Relaxed surfaces of Pd13Zn3 (Amm2)

Miller indices refer to the conventional cell with roughly a = 7.9 Å, b = 7.7 Å, c = 8.0 Å. A slab's termination, or an adsorbate's site, needn't be the most stable one. Unless it was free, the lattice is the bulk crystal's, which may come from another functional.

A (111) slab (26 Pd and 6 Zn atoms), relaxed in RPBE with the first 16 atoms held:
32
Lattice="5.584 0 0 0.1844 9.7205 0 0 0 21.3209" pbc="T T F"
Pd 0.123 1.588 5.9
Pd 1.794 3.885 5.915
Pd 0.36 6.366 5.942
Zn 4.541 4.036 6.032
Pd 3.168 6.384 5.981
Pd 1.773 8.841 5.953
Pd 4.55 8.82 5.976
Zn 2.946 1.415 6.092
Pd 1.607 2.336 8.225
Pd 4.378 2.364 8.19
Pd 0.244 4.812 8.221
Pd 3.051 4.797 8.244
Zn 4.546 7.206 8.166
Pd 0.383 9.675 8.218
Pd 1.743 7.239 8.283
Pd 3.223 9.574 8.361
Pd 1.56 0.739 10.518
Zn 4.363 0.859 10.537
Pd 0.175 3.218 10.52
Pd 2.973 3.2 10.516
Pd 1.59 5.668 10.547
Pd 4.369 5.7 10.483
Pd 5.707 8.117 10.452
Zn 2.92 8.019 10.632
Zn 4.341 4.069 12.686
Pd 4.378 8.932 12.723
Pd 0.067 1.642 12.784
Pd 2.89 1.638 12.793
Pd 1.545 4.06 12.839
Pd 0.169 6.479 12.802
Pd 2.988 6.457 12.837
Pd 1.599 8.899 12.798

A (111) slab with C added as an adsorbate (1 C, 52 Pd and 12 Zn atoms), relaxed in RPBE with the first 32 atoms held:
65
Lattice="-5.3996 9.7205 0 -11.168 0 0 0 0 21.3209" pbc="T T F"
Pd -11.045 1.588 5.9
Pd -5.461 1.588 5.9
Pd -9.374 3.885 5.915
Pd -3.79 3.885 5.915
Pd -10.808 6.366 5.942
Pd -5.224 6.366 5.942
Zn -12.211 4.036 6.032
Zn -6.627 4.036 6.032
Pd -13.584 6.384 5.981
Pd -8 6.384 5.981
Pd -14.979 8.841 5.953
Pd -12.202 8.82 5.976
Pd -9.395 8.841 5.953
Pd -6.618 8.82 5.976
Zn -8.222 1.415 6.092
Zn -2.638 1.415 6.092
Pd -9.561 2.336 8.225
Pd -3.977 2.336 8.225
Pd -12.374 2.364 8.19
Pd -6.79 2.364 8.19
Pd -13.701 4.797 8.244
Pd -10.924 4.812 8.221
Pd -8.117 4.797 8.244
Pd -5.34 4.812 8.221
Zn -12.206 7.206 8.166
Zn -6.622 7.206 8.166
Pd -16.369 9.675 8.218
Pd -10.785 9.675 8.218
Pd -15.009 7.239 8.283
Pd -9.425 7.239 8.283
Pd -13.529 9.574 8.361
Pd -7.945 9.574 8.361
Pd -5.478 8.121 10.445
Pd -9.604 0.745 10.515
Zn -6.843 0.861 10.525
Zn -1.169 0.887 10.506
Pd -11.001 3.241 10.522
Pd -8.2 3.205 10.532
Pd -5.42 3.212 10.535
Pd -12.412 5.728 10.47
Pd -6.814 5.699 10.482
Pd -4.019 5.665 10.546
Pd -11.05 8.126 10.467
Pd -3.981 0.739 10.609
Pd -2.611 3.208 10.562
Pd -9.6 5.667 10.556
Zn -13.868 8.018 10.624
Zn -8.247 7.976 10.612
C -4.007 0.863 12.558
Zn -6.87 4.129 12.698
Zn -12.386 4.17 12.683
Pd -12.467 8.907 12.719
Pd -6.858 8.988 12.684
Pd -8.342 1.647 12.823
Pd -11.062 1.688 12.789
Pd -4.11 4.126 12.85
Pd -11.058 6.442 12.816
Pd -13.825 6.48 12.844
Pd -5.466 6.53 12.803
Pd -15.219 8.93 12.8
Pd -5.681 1.695 12.917
Pd -9.629 4.07 12.864
Pd -8.208 6.443 12.852
Pd -9.659 8.749 12.936
Pd -2.51 1.855 13.104

A (111) slab with C added as an adsorbate (1 C, 52 Pd and 12 Zn atoms), relaxed in RPBE with the first 32 atoms held:
65
Lattice="-5.3996 9.7205 0 -11.168 0 0 0 0 21.3209" pbc="T T F"
Pd -11.045 1.588 5.9
Pd -5.461 1.588 5.9
Pd -9.374 3.885 5.915
Pd -3.79 3.885 5.915
Pd -10.808 6.366 5.942
Pd -5.224 6.366 5.942
Zn -12.211 4.036 6.032
Zn -6.627 4.036 6.032
Pd -13.584 6.384 5.981
Pd -8 6.384 5.981
Pd -14.979 8.841 5.953
Pd -12.202 8.82 5.976
Pd -9.395 8.841 5.953
Pd -6.618 8.82 5.976
Zn -8.222 1.415 6.092
Zn -2.638 1.415 6.092
Pd -9.561 2.336 8.225
Pd -3.977 2.336 8.225
Pd -12.374 2.364 8.19
Pd -6.79 2.364 8.19
Pd -13.701 4.797 8.244
Pd -10.924 4.812 8.221
Pd -8.117 4.797 8.244
Pd -5.34 4.812 8.221
Zn -12.206 7.206 8.166
Zn -6.622 7.206 8.166
Pd -16.369 9.675 8.218
Pd -10.785 9.675 8.218
Pd -15.009 7.239 8.283
Pd -9.425 7.239 8.283
Pd -13.529 9.574 8.361
Pd -7.945 9.574 8.361
Pd -4.031 0.742 10.514
Pd -9.606 0.752 10.523
Zn -6.814 0.868 10.528
Zn -1.219 0.864 10.531
Pd -10.995 3.231 10.546
Pd -8.204 3.22 10.545
Pd -5.414 3.222 10.504
Pd -2.618 3.2 10.504
Pd -12.389 5.703 10.503
Pd -9.582 5.68 10.549
Pd -6.817 5.716 10.508
Pd -4.002 5.663 10.549
Pd -11.048 8.117 10.468
Pd -5.467 8.121 10.453
Zn -13.842 8.023 10.629
Zn -8.255 8.03 10.63
Zn -12.489 4.026 12.674
Zn -6.768 4.038 12.67
Pd -12.388 8.944 12.724
Pd -6.793 8.928 12.723
Pd -11.113 1.63 12.793
Pd -8.281 1.632 12.808
Pd -5.526 1.644 12.777
Pd -2.699 1.637 12.791
Pd -4.045 4.054 12.843
Pd -13.79 6.463 12.845
Pd -5.395 6.481 12.812
Pd -15.162 8.908 12.794
Pd -9.568 8.927 12.797
Pd -11.066 6.502 12.889
Pd -9.652 4.019 12.951
Pd -8.116 6.459 12.965
C -9.63 5.709 13.804

A (111) slab with CH3 added as an adsorbate (1 C, 3 H, 52 Pd and 12 Zn atoms), relaxed in RPBE with the first 32 atoms held:
68
Lattice="-5.3996 9.7205 0 -11.168 0 0 0 0 21.3209" pbc="T T F"
Pd -11.099 1.625 6.036
Pd -8.274 1.618 6.015
Pd -5.515 1.625 6.036
Pd -2.69 1.618 6.015
Pd -9.619 4.043 5.972
Pd -4.035 4.043 5.972
Pd -13.756 6.44 5.969
Pd -8.172 6.44 5.969
Pd -10.989 6.463 6.006
Pd -5.405 6.463 6.006
Pd -15.147 8.879 6.021
Pd -9.563 8.879 6.021
Zn -12.4 4.05 6.116
Zn -6.816 4.05 6.116
Pd -12.37 8.916 6.094
Pd -6.786 8.916 6.094
Zn -13.818 7.99 8.2
Zn -8.234 7.99 8.2
Pd -9.61 0.724 8.291
Pd -4.026 0.724 8.291
Zn -6.806 0.845 8.299
Zn -1.222 0.845 8.299
Pd -10.987 3.202 8.304
Pd -8.182 3.185 8.279
Pd -5.403 3.202 8.304
Pd -2.598 3.185 8.279
Pd -12.374 5.676 8.308
Pd -9.561 5.653 8.27
Pd -6.79 5.676 8.308
Pd -3.977 5.653 8.27
Pd -11.05 8.103 8.361
Pd -5.466 8.103 8.361
Pd -13.518 9.543 10.44
Pd -15.018 7.223 10.528
Pd -7.947 9.543 10.456
Pd -12.36 2.344 10.603
Pd -9.547 2.322 10.612
Pd -6.774 2.341 10.601
Pd -3.963 2.321 10.608
Pd -13.698 4.78 10.575
Pd -10.904 4.799 10.581
Pd -8.113 4.775 10.576
Pd -5.319 4.797 10.581
Pd -9.429 7.223 10.551
Pd -10.755 9.649 10.632
Pd -16.365 9.666 10.596
Zn -12.198 7.18 10.659
Zn -6.61 7.18 10.658
Zn -8.212 1.401 12.72
Zn -2.629 1.413 12.71
Zn -12.207 4.024 12.77
Zn -6.619 4.023 12.77
Pd -13.588 6.373 12.835
Pd -8.003 6.369 12.824
Pd -12.209 8.811 12.837
Pd -6.632 8.818 12.827
Pd -11.043 1.582 12.918
Pd -5.466 1.579 12.913
Pd -9.365 3.869 12.913
Pd -3.785 3.879 12.907
Pd -10.81 6.35 12.865
Pd -5.224 6.354 12.871
Pd -14.986 8.833 12.852
Pd -9.414 8.839 13.059
C -9.349 8.74 15.126
H -9.723 7.756 15.433
H -8.312 8.885 15.453
H -9.998 9.543 15.498

A (111) slab with CH3 added as an adsorbate (1 C, 3 H, 52 Pd and 12 Zn atoms), relaxed in RPBE with the first 32 atoms held:
68
Lattice="-5.3996 9.7205 0 -11.168 0 0 0 0 21.3209" pbc="T T F"
Pd -11.045 1.588 5.9
Pd -5.461 1.588 5.9
Pd -9.374 3.885 5.915
Pd -3.79 3.885 5.915
Pd -10.808 6.366 5.942
Pd -5.224 6.366 5.942
Zn -12.211 4.036 6.032
Zn -6.627 4.036 6.032
Pd -13.584 6.384 5.981
Pd -8 6.384 5.981
Pd -14.979 8.841 5.953
Pd -12.202 8.82 5.976
Pd -9.395 8.841 5.953
Pd -6.618 8.82 5.976
Zn -8.222 1.415 6.092
Zn -2.638 1.415 6.092
Pd -9.561 2.336 8.225
Pd -3.977 2.336 8.225
Pd -12.374 2.364 8.19
Pd -6.79 2.364 8.19
Pd -13.701 4.797 8.244
Pd -10.924 4.812 8.221
Pd -8.117 4.797 8.244
Pd -5.34 4.812 8.221
Zn -12.206 7.206 8.166
Zn -6.622 7.206 8.166
Pd -16.369 9.675 8.218
Pd -10.785 9.675 8.218
Pd -15.009 7.239 8.283
Pd -9.425 7.239 8.283
Pd -13.529 9.574 8.361
Pd -7.945 9.574 8.361
Pd -4.025 0.746 10.521
Zn -6.803 0.865 10.529
Zn -1.217 0.857 10.528
Pd -10.993 3.211 10.518
Pd -8.196 3.205 10.522
Pd -5.416 3.23 10.521
Pd -2.611 3.204 10.519
Pd -12.385 5.701 10.483
Pd -6.805 5.72 10.478
Pd -3.997 5.665 10.546
Pd -11.046 8.119 10.452
Pd -5.423 8.122 10.487
Pd -9.591 0.711 10.567
Pd -9.583 5.664 10.552
Zn -13.828 8.016 10.625
Zn -8.259 8.024 10.632
Zn -12.422 4.086 12.684
Zn -6.837 4.09 12.688
Pd -12.401 8.948 12.707
Pd -6.817 8.946 12.72
Pd -11.12 1.655 12.783
Pd -8.287 1.667 12.801
Pd -5.53 1.658 12.783
Pd -2.708 1.655 12.799
Pd -9.643 4.075 12.847
Pd -4.049 4.073 12.844
Pd -13.778 6.478 12.825
Pd -11.014 6.491 12.803
Pd -8.2 6.468 12.841
Pd -5.437 6.49 12.799
Pd -9.591 8.91 12.794
Pd -15.188 8.923 13.004
C -15.066 8.85 15.066
H -9.47 0.152 15.409
H -14.258 8.17 15.362
H -4.872 8.49 15.418
